Relaxed structures: P6/mmm YB2(10-10) on C2/m TaTe2(20-1)

6 cells of YB2(10-10) on 2 of TaTe2(20-1), with [2-423] along [010]; the film is strained by −2.8% and −4.2% in the plane and +1.3% along its normal. The learned potential PET-MAD placed the film on the substrate, for up to three pairs of terminations. DFT then relaxed up to 6 Å on each side of the interface, with the rest of the substrate held and the rest of the film rigid, and the same atoms of each slab alone.

The interface (60 B, 12 Ta, 24 Te and 30 Y atoms), relaxed in r2SCAN+rVV10:
126
Lattice="-7.3418 0 0 1.8355 -9.6761 0 0 0 40.32" pbc="T T F"
Te -3.679 -4.197 6.804
Te -0.008 -4.197 6.804
Te -5.514 -1.117 6.763
Te -1.843 -1.117 6.763
Te -5.516 -7.528 7.263
Te -1.846 -7.528 7.263
Ta -5.516 -3.215 8.73
Ta -1.845 -3.215 8.73
Ta -3.675 -0.436 8.677
Ta -0.004 -0.436 8.677
Ta -3.679 -5.979 8.792
Ta -0.008 -5.979 8.792
Te -3.682 -8.559 10.171
Te -0.011 -8.559 10.171
Te -3.677 -2.242 10.647
Te -0.006 -2.242 10.647
Te -5.513 -5.295 10.705
Te -1.842 -5.295 10.705
Te -5.545 -7.548 13.526
Te -1.877 -1.065 13.538
Te -3.704 -4.302 13.602
Te -1.919 -7.511 14.078
Te -0.075 -4.275 14.115
Te -5.585 -1.059 14.094
Ta 1.411 -9.455 15.501
Ta -4.108 -6.251 15.505
Ta -2.244 -2.975 15.511
Ta 0.292 -6.658 15.644
Ta -3.38 -0.186 15.647
Ta -5.221 -3.413 15.672
Te -3.715 -8.596 17.093
Te -1.879 -5.365 17.082
Te -0.04 -2.128 17.104
Te -0.069 -8.564 17.726
Te -5.574 -5.349 17.73
Te -3.731 -2.11 17.735
Y -2.322 -9.406 19.878
Y -5.043 -7.784 19.888
Y -0.491 -6.186 19.875
Y -3.204 -4.558 19.884
Y -5.993 -2.958 19.875
Y -1.37 -1.328 19.892
B -2.763 -6.984 21.093
B -0.927 -3.758 21.093
B -6.433 -0.533 21.094
B -0.014 -8.598 21.187
B -5.521 -5.373 21.187
B -3.686 -2.148 21.188
B 1.363 -9.399 21.941
B -1.389 -7.792 21.935
B -4.144 -6.174 21.936
B 0.446 -4.566 21.93
B -2.308 -2.948 21.937
B -5.06 -1.341 21.933
Y -3.684 -8.595 22.908
Y 0.903 -6.983 22.926
Y -1.848 -5.37 22.907
Y -4.603 -3.758 22.925
Y -0.012 -2.145 22.907
Y -2.767 -0.532 22.926
B 1.371 -9.403 23.959
B -1.396 -7.786 23.963
B -4.136 -6.178 23.96
B 0.44 -4.561 23.964
B -2.3 -2.953 23.96
B -5.067 -1.336 23.964
B -0.013 -8.594 24.852
B -2.766 -6.982 24.855
B -5.519 -5.369 24.851
B -0.93 -3.757 24.855
B -3.684 -2.144 24.852
B -6.436 -0.531 24.855
Y -2.307 -9.401 25.839
Y -5.06 -7.789 25.839
Y -0.472 -6.176 25.839
Y -3.225 -4.563 25.839
Y -5.978 -2.951 25.839
Y -1.389 -1.338 25.839
B -0.013 -8.595 26.819
B -2.766 -6.982 26.819
B -5.519 -5.369 26.819
B -0.93 -3.757 26.819
B -3.683 -2.144 26.819
B -6.437 -0.531 26.819
B 1.365 -9.402 27.747
B -1.388 -7.789 27.747
B -4.141 -6.177 27.747
B 0.448 -4.564 27.747
B -2.305 -2.951 27.747
B -5.059 -1.338 27.747
Y -3.683 -8.595 28.753
Y 0.906 -6.982 28.753
Y -1.847 -5.37 28.753
Y -4.601 -3.757 28.753
Y -0.012 -2.144 28.753
Y -2.765 -0.532 28.753
B 1.364 -9.405 29.769
B -1.389 -7.792 29.769
B -4.142 -6.179 29.769
B 0.447 -4.567 29.769
B -2.307 -2.954 29.769
B -5.06 -1.341 29.769
B -0.008 -8.594 30.506
B -2.761 -6.981 30.506
B -5.514 -5.368 30.506
B -0.926 -3.756 30.506
B -3.679 -2.143 30.506
B -6.432 -0.53 30.506
Y -2.309 -9.408 31.837
Y -5.062 -7.795 31.837
Y -0.473 -6.182 31.837
Y -3.226 -4.57 31.837
Y -5.979 -2.957 31.837
Y -1.391 -1.344 31.837
B -0.012 -8.606 33.254
B -2.766 -6.994 33.254
B -5.519 -5.381 33.254
B -0.93 -3.768 33.254
B -3.683 -2.155 33.254
B -6.437 -0.543 33.254
B 1.367 -9.409 33.558
B -1.386 -7.796 33.558
B -4.139 -6.184 33.558
B 0.449 -4.571 33.558
B -2.304 -2.958 33.558
B -5.057 -1.346 33.558

The strained slab of P6/mmm YB2(10-10) alone (60 B and 30 Y atoms), relaxed in r2SCAN+rVV10:
90
Lattice="-7.3418 0 0 1.8355 -9.6761 0 0 0 26.88" pbc="T T F"
Y -2.296 -9.397 6.693
Y -5.049 -7.784 6.694
Y -0.461 -6.171 6.693
Y -3.214 -4.559 6.694
Y -5.967 -2.946 6.693
Y -1.378 -1.333 6.694
B -0.002 -8.59 7.807
B -2.755 -6.978 7.807
B -5.508 -5.365 7.807
B -0.92 -3.752 7.807
B -3.673 -2.14 7.807
B -6.426 -0.527 7.807
B 1.374 -9.397 8.658
B -1.379 -7.784 8.658
B -4.132 -6.172 8.658
B 0.457 -4.559 8.658
B -2.296 -2.946 8.658
B -5.05 -1.334 8.658
Y -3.673 -8.59 9.615
Y 0.916 -6.978 9.615
Y -1.838 -5.365 9.615
Y -4.591 -3.752 9.615
Y -0.002 -2.14 9.615
Y -2.755 -0.527 9.615
B 1.375 -9.396 10.636
B -1.378 -7.784 10.636
B -4.132 -6.171 10.636
B 0.457 -4.558 10.636
B -2.296 -2.946 10.636
B -5.049 -1.333 10.636
B -0.002 -8.591 11.541
B -2.755 -6.978 11.541
B -5.508 -5.365 11.541
B -0.92 -3.752 11.541
B -3.673 -2.14 11.541
B -6.426 -0.527 11.541
Y -2.297 -9.397 12.532
Y -5.05 -7.784 12.532
Y -0.461 -6.171 12.532
Y -3.214 -4.559 12.532
Y -5.967 -2.946 12.532
Y -1.379 -1.334 12.532
B -0.002 -8.59 13.513
B -2.755 -6.978 13.513
B -5.508 -5.365 13.513
B -0.92 -3.752 13.513
B -3.673 -2.139 13.513
B -6.426 -0.527 13.513
B 1.376 -9.397 14.441
B -1.377 -7.785 14.441
B -4.13 -6.172 14.441
B 0.458 -4.559 14.441
B -2.295 -2.947 14.441
B -5.048 -1.334 14.441
Y -3.672 -8.591 15.446
Y 0.916 -6.978 15.446
Y -1.837 -5.365 15.446
Y -4.59 -3.753 15.446
Y -0.001 -2.14 15.446
Y -2.754 -0.527 15.446
B 1.375 -9.4 16.463
B -1.378 -7.788 16.463
B -4.132 -6.175 16.463
B 0.457 -4.562 16.463
B -2.296 -2.95 16.463
B -5.049 -1.337 16.463
B 0.003 -8.589 17.2
B -2.751 -6.977 17.2
B -5.504 -5.364 17.2
B -0.915 -3.751 17.2
B -3.668 -2.139 17.2
B -6.421 -0.526 17.2
Y -2.298 -9.403 18.531
Y -5.051 -7.791 18.531
Y -0.462 -6.178 18.531
Y -3.216 -4.565 18.531
Y -5.969 -2.953 18.531
Y -1.38 -1.34 18.531
B -0.002 -8.602 19.948
B -2.755 -6.989 19.948
B -5.508 -5.376 19.948
B -0.919 -3.764 19.948
B -3.673 -2.151 19.948
B -6.426 -0.538 19.948
B 1.378 -9.405 20.252
B -1.375 -7.792 20.252
B -4.128 -6.179 20.252
B 0.46 -4.566 20.252
B -2.293 -2.954 20.252
B -5.046 -1.341 20.252

The interface (60 B, 12 Ta, 24 Te and 30 Y atoms), relaxed in r2SCAN+rVV10:
126
Lattice="-7.3418 0 0 1.8355 -9.6761 0 0 0 40.32" pbc="T T F"
Te -3.679 -4.197 7.223
Te -0.008 -4.197 7.223
Te -5.514 -1.117 7.182
Te -1.843 -1.117 7.182
Te -5.516 -7.528 7.682
Te -1.846 -7.528 7.682
Ta -5.516 -3.215 9.149
Ta -1.845 -3.215 9.149
Ta -3.675 -0.436 9.095
Ta -0.004 -0.436 9.095
Ta -3.679 -5.979 9.211
Ta -0.008 -5.979 9.211
Te -3.682 -8.559 10.59
Te -0.011 -8.559 10.59
Te -5.513 -5.295 11.124
Te -1.842 -5.295 11.124
Te -3.677 -2.242 11.066
Te -0.006 -2.242 11.066
Te -1.89 -7.571 13.973
Te -5.563 -1.089 13.99
Te -0.05 -4.327 14.05
Te -5.632 -7.524 14.506
Te -3.788 -4.291 14.538
Te -1.956 -1.074 14.525
Ta -2.283 -9.469 15.973
Ta -0.467 -6.27 15.975
Ta -5.94 -2.993 15.978
Ta -3.443 -6.66 16.067
Ta -1.618 -3.428 16.096
Ta -7.115 -0.188 16.07
Te -0.036 -8.638 17.521
Te -5.545 -5.408 17.508
Te -3.704 -2.172 17.528
Te -3.712 -8.615 18.114
Te -1.883 -5.398 18.115
Te -0.039 -2.156 18.113
B -0.104 -8.583 19.746
B -2.859 -6.969 19.716
B -5.61 -5.357 19.737
B -1.023 -3.744 19.718
B -3.774 -2.129 19.749
B -6.528 -0.518 19.718
B 1.248 -9.374 20.506
B -1.447 -7.792 20.504
B -4.26 -6.15 20.503
B 0.388 -4.565 20.499
B -2.423 -2.924 20.505
B -5.118 -1.339 20.506
Y -3.771 -8.583 21.342
Y -1.936 -5.359 21.342
Y -0.1 -2.133 21.343
Y 0.819 -6.971 21.444
Y -4.688 -3.747 21.443
Y -2.851 -0.521 21.447
B 1.284 -9.393 22.432
B -1.483 -7.773 22.435
B -4.223 -6.168 22.431
B 0.352 -4.548 22.434
B -2.387 -2.943 22.432
B -5.154 -1.322 22.436
B -2.853 -6.971 23.333
B -1.018 -3.747 23.333
B -6.524 -0.521 23.334
B -0.099 -8.584 23.359
B -5.605 -5.359 23.358
B -3.77 -2.134 23.359
Y -2.398 -9.387 24.329
Y -5.144 -7.78 24.333
Y -0.563 -6.162 24.329
Y -3.309 -4.555 24.333
Y -6.069 -2.937 24.329
Y -1.473 -1.329 24.333
B -0.1 -8.584 25.313
B -2.853 -6.971 25.313
B -5.606 -5.359 25.313
B -1.017 -3.746 25.313
B -3.77 -2.133 25.313
B -6.524 -0.52 25.313
B 1.278 -9.391 26.241
B -1.475 -7.778 26.241
B -4.228 -6.166 26.241
B 0.361 -4.553 26.241
B -2.393 -2.94 26.241
B -5.146 -1.328 26.241
Y -3.771 -8.584 27.223
Y 0.818 -6.972 27.223
Y -1.935 -5.359 27.223
Y -4.689 -3.746 27.223
Y -0.1 -2.134 27.223
Y -2.853 -0.521 27.223
B 1.277 -9.392 28.201
B -1.476 -7.779 28.201
B -4.23 -6.167 28.201
B 0.359 -4.554 28.201
B -2.394 -2.941 28.201
B -5.147 -1.328 28.201
B -0.098 -8.585 29.098
B -2.851 -6.973 29.098
B -5.604 -5.36 29.098
B -1.015 -3.747 29.098
B -3.768 -2.135 29.098
B -6.522 -0.522 29.098
Y -2.393 -9.393 30.14
Y -5.146 -7.78 30.14
Y -0.558 -6.167 30.14
Y -3.311 -4.554 30.14
Y -6.064 -2.942 30.14
Y -1.476 -1.329 30.14
B -0.099 -8.588 31.123
B -2.852 -6.976 31.123
B -5.605 -5.363 31.123
B -1.017 -3.75 31.123
B -3.77 -2.138 31.123
B -6.523 -0.525 31.123
B 1.281 -9.392 31.958
B -1.472 -7.78 31.958
B -4.226 -6.167 31.958
B 0.363 -4.554 31.958
B -2.39 -2.942 31.958
B -5.143 -1.329 31.958
Y -3.77 -8.582 33.13
Y 0.819 -6.97 33.13
Y -1.934 -5.357 33.13
Y -4.687 -3.744 33.13
Y -0.099 -2.132 33.13
Y -2.852 -0.519 33.13

The strained slab of P6/mmm YB2(10-10) alone (60 B and 30 Y atoms), relaxed in r2SCAN+rVV10:
90
Lattice="-7.3418 0 0 1.8355 -9.6761 0 0 0 26.88" pbc="T T F"
B -2.811 -6.951 6.541
B -5.656 -5.406 6.541
B -4.233 -6.178 6.692
B -0.016 -8.559 6.868
B -1.409 -7.761 6.863
B 0.284 -4.596 6.862
B -1.109 -3.798 6.868
B -3.804 -2.176 7.178
B -6.499 -0.505 7.179
B 1.314 -9.363 7.604
B -2.44 -2.994 7.604
B -5.152 -1.341 7.655
Y -3.677 -8.375 8.53
Y 0.835 -6.89 8.539
Y -1.961 -5.467 8.54
Y -4.791 -3.981 8.53
Y -0.117 -2.282 8.566
Y -2.844 -0.399 8.566
B 1.31 -9.383 9.612
B -2.436 -2.974 9.612
B -5.152 -1.341 9.613
B -1.475 -7.784 9.906
B -4.234 -6.178 9.921
B 0.349 -4.573 9.906
B -3.781 -2.157 10.484
B -6.523 -0.524 10.484
B -0.098 -8.579 10.58
B -1.028 -3.779 10.58
B -2.857 -6.977 10.673
B -5.611 -5.381 10.673
Y -2.401 -9.44 11.537
Y -5.154 -7.828 11.548
Y -3.314 -4.529 11.548
Y -6.067 -2.917 11.537
Y -1.481 -1.34 11.513
Y -0.563 -6.179 11.582
B -0.104 -8.597 12.543
B -2.858 -6.985 12.543
B -5.611 -5.372 12.543
B -1.022 -3.759 12.543
B -3.775 -2.147 12.543
B -6.528 -0.534 12.543
B 1.274 -9.404 13.471
B -1.48 -7.792 13.471
B -4.233 -6.179 13.471
B 0.356 -4.566 13.471
B -2.397 -2.954 13.471
B -5.151 -1.341 13.471
Y -3.775 -8.598 14.453
Y 0.813 -6.985 14.453
Y -1.94 -5.372 14.453
Y -4.693 -3.76 14.453
Y -0.105 -2.147 14.453
Y -2.858 -0.534 14.453
B 1.272 -9.405 15.43
B -1.481 -7.793 15.43
B -4.234 -6.18 15.43
B 0.354 -4.567 15.43
B -2.399 -2.954 15.43
B -5.152 -1.342 15.43
B -0.102 -8.599 16.328
B -2.855 -6.986 16.328
B -5.609 -5.373 16.328
B -1.02 -3.761 16.328
B -3.773 -2.148 16.328
B -6.526 -0.535 16.328
Y -2.398 -9.406 17.369
Y -5.151 -7.793 17.369
Y -0.563 -6.181 17.369
Y -3.316 -4.568 17.369
Y -6.069 -2.955 17.369
Y -1.48 -1.343 17.369
B -0.104 -8.602 18.352
B -2.857 -6.989 18.352
B -5.61 -5.376 18.352
B -1.022 -3.764 18.352
B -3.775 -2.151 18.352
B -6.528 -0.538 18.352
B 1.276 -9.406 19.188
B -1.477 -7.793 19.188
B -4.231 -6.18 19.188
B 0.358 -4.568 19.188
B -2.395 -2.955 19.188
B -5.148 -1.342 19.188
Y -3.774 -8.596 20.359
Y 0.814 -6.983 20.359
Y -1.939 -5.37 20.359
Y -4.692 -3.758 20.359
Y -0.104 -2.145 20.359
Y -2.857 -0.532 20.359

The interface (60 B, 12 Ta, 24 Te and 30 Y atoms), relaxed in r2SCAN+rVV10:
126
Lattice="-7.3418 0 0 1.8355 -9.6761 0 0 0 40.32" pbc="T T F"
Te -5.514 -1.117 7.419
Te -1.843 -1.117 7.419
Te -3.679 -4.197 7.46
Te -0.008 -4.197 7.46
Te -5.516 -7.528 7.919
Te -1.846 -7.528 7.919
Ta -3.675 -0.436 9.333
Ta -0.004 -0.436 9.333
Ta -3.679 -5.979 9.448
Ta -0.008 -5.979 9.448
Ta -5.516 -3.215 9.387
Ta -1.845 -3.215 9.387
Te -3.682 -8.559 10.827
Te -0.011 -8.559 10.827
Te -3.677 -2.242 11.304
Te -0.006 -2.242 11.304
Te -5.513 -5.295 11.361
Te -1.842 -5.295 11.361
Te -1.918 -7.632 14.112
Te -5.519 -1.04 14.139
Te -1.837 -0.895 14.402
Te -5.552 -7.482 14.45
Te -0.054 -4.387 14.687
Te -3.651 -4.244 14.916
Ta -2.102 -9.562 16.146
Ta -3.476 -6.812 16.186
Ta -0.372 -6.816 16.227
Ta -5.738 -2.765 16.19
Ta -7.113 -0.009 16.178
Ta -1.59 -2.744 16.279
Te -5.587 -5.511 17.856
Te -1.794 -5.19 17.945
Te -0.057 -8.82 17.99
Te -3.736 -2.214 18.008
Te -3.626 -8.562 18.185
Te 0.105 -1.953 18.216
B -5.818 -6.211 20.012
B -1.212 -4.545 20.045
B -0.328 -9.438 20.099
B -3.103 -7.733 20.147
B -4.028 -2.955 20.1
B -6.7 -1.329 20.195
Y -0.79 -6.978 20.566
Y -3.543 -5.35 20.569
Y -6.296 -3.77 20.627
Y -5.388 -8.61 20.689
Y -1.716 -2.148 20.659
Y -4.445 -0.509 20.68
B -5.83 -6.152 21.723
B -1.273 -4.585 21.749
B -0.324 -9.37 21.785
B -3.094 -7.798 21.811
B -4 -2.918 21.785
B -6.775 -1.359 21.838
B 0.126 -5.368 22.639
B -1.713 -8.588 22.696
B -4.468 -6.977 22.674
B -2.63 -3.748 22.67
B -5.384 -2.139 22.714
B -0.796 -0.525 22.717
Y -2.17 -6.171 23.644
Y -4.923 -4.555 23.642
Y -4.008 -9.399 23.676
Y 0.59 -7.767 23.652
Y -0.344 -2.968 23.661
Y -3.088 -1.328 23.664
B -1.704 -8.584 24.665
B -4.466 -6.968 24.663
B 0.126 -5.369 24.666
B -2.634 -3.758 24.663
B -5.382 -2.144 24.666
B -0.797 -0.524 24.664
B -0.335 -9.396 25.576
B -3.088 -7.783 25.576
B -5.841 -6.17 25.576
B -1.253 -4.558 25.576
B -4.006 -2.945 25.576
B -6.759 -1.332 25.576
Y -5.384 -8.589 26.558
Y -0.795 -6.976 26.558
Y -3.549 -5.363 26.558
Y -6.302 -3.751 26.558
Y -1.713 -2.138 26.558
Y -4.466 -0.525 26.558
B -0.336 -9.395 27.539
B -3.09 -7.782 27.539
B -5.843 -6.169 27.539
B -1.254 -4.557 27.539
B -4.007 -2.944 27.539
B -6.76 -1.331 27.539
B -1.711 -8.589 28.448
B -4.465 -6.976 28.448
B 0.124 -5.364 28.448
B -2.629 -3.751 28.448
B -5.382 -2.138 28.448
B -0.794 -0.526 28.448
Y -4.007 -9.394 29.478
Y 0.582 -7.782 29.478
Y -2.172 -6.169 29.478
Y -4.925 -4.556 29.478
Y -0.336 -2.944 29.478
Y -3.089 -1.331 29.478
B -1.713 -8.588 30.401
B -4.466 -6.976 30.401
B 0.123 -5.363 30.401
B -2.63 -3.75 30.401
B -5.383 -2.138 30.401
B -0.795 -0.525 30.401
B -0.333 -9.395 31.267
B -3.086 -7.782 31.267
B -5.839 -6.169 31.267
B -1.25 -4.557 31.267
B -4.004 -2.944 31.267
B -6.757 -1.331 31.267
Y -5.378 -8.581 32.666
Y -0.789 -6.968 32.666
Y -3.542 -5.355 32.666
Y -6.296 -3.743 32.666
Y -1.707 -2.13 32.666
Y -4.46 -0.517 32.666
B -0.329 -9.387 32.907
B -3.082 -7.774 32.907
B -5.835 -6.162 32.907
B -1.246 -4.549 32.907
B -4 -2.936 32.907
B -6.753 -1.324 32.907

The strained slab of P6/mmm YB2(10-10) alone (60 B and 30 Y atoms), relaxed in r2SCAN+rVV10:
90
Lattice="-7.3418 0 0 1.8355 -9.6761 0 0 0 25.92" pbc="T T F"
B -0.346 -9.394 6.608
B -3.102 -7.779 6.608
B -5.855 -6.166 6.608
B -1.264 -4.556 6.608
B -4.019 -2.941 6.608
B -6.772 -1.328 6.608
Y -5.396 -8.586 6.819
Y -0.807 -6.975 6.823
Y -3.56 -5.361 6.82
Y -6.313 -3.748 6.818
Y -1.725 -2.136 6.822
Y -4.478 -0.523 6.819
B -0.347 -9.39 8.239
B -3.1 -7.777 8.239
B -5.853 -6.164 8.239
B -1.265 -4.552 8.239
B -4.018 -2.939 8.239
B -6.771 -1.327 8.239
B -1.725 -8.585 9.115
B -4.478 -6.972 9.115
B 0.11 -5.36 9.115
B -2.642 -3.747 9.115
B -5.396 -2.134 9.115
B -0.807 -0.522 9.115
Y -4.019 -9.39 10.043
Y 0.57 -7.778 10.043
Y -2.183 -6.165 10.043
Y -4.936 -4.552 10.043
Y -0.348 -2.94 10.043
Y -3.101 -1.327 10.043
B -1.725 -8.586 11.074
B -4.478 -6.973 11.074
B 0.11 -5.361 11.074
B -2.643 -3.748 11.074
B -5.396 -2.135 11.074
B -0.807 -0.523 11.074
B -0.348 -9.392 11.979
B -3.101 -7.78 11.979
B -5.855 -6.167 11.979
B -1.266 -4.554 11.979
B -4.019 -2.942 11.979
B -6.772 -1.329 11.979
Y -5.397 -8.586 12.961
Y -0.809 -6.973 12.961
Y -3.562 -5.36 12.961
Y -6.315 -3.748 12.961
Y -1.727 -2.135 12.961
Y -4.48 -0.522 12.961
B -0.35 -9.392 13.942
B -3.103 -7.779 13.942
B -5.856 -6.166 13.942
B -1.267 -4.554 13.942
B -4.021 -2.941 13.942
B -6.774 -1.328 13.942
B -1.725 -8.586 14.85
B -4.478 -6.973 14.85
B 0.111 -5.361 14.85
B -2.643 -3.748 14.85
B -5.396 -2.135 14.85
B -0.807 -0.523 14.85
Y -4.02 -9.391 15.881
Y 0.568 -7.779 15.881
Y -2.185 -6.166 15.881
Y -4.938 -4.553 15.881
Y -0.349 -2.941 15.881
Y -3.103 -1.328 15.881
B -1.726 -8.585 16.803
B -4.479 -6.973 16.803
B 0.11 -5.36 16.803
B -2.644 -3.747 16.803
B -5.397 -2.135 16.803
B -0.808 -0.522 16.803
B -0.346 -9.392 17.669
B -3.099 -7.779 17.669
B -5.853 -6.166 17.669
B -1.264 -4.554 17.669
B -4.017 -2.941 17.669
B -6.77 -1.328 17.669
Y -5.391 -8.578 19.069
Y -0.803 -6.965 19.069
Y -3.556 -5.352 19.069
Y -6.309 -3.74 19.069
Y -1.72 -2.127 19.069
Y -4.473 -0.514 19.069
B -0.342 -9.384 19.31
B -3.095 -7.771 19.31
B -5.848 -6.159 19.31
B -1.26 -4.546 19.31
B -4.013 -2.933 19.31
B -6.766 -1.321 19.31
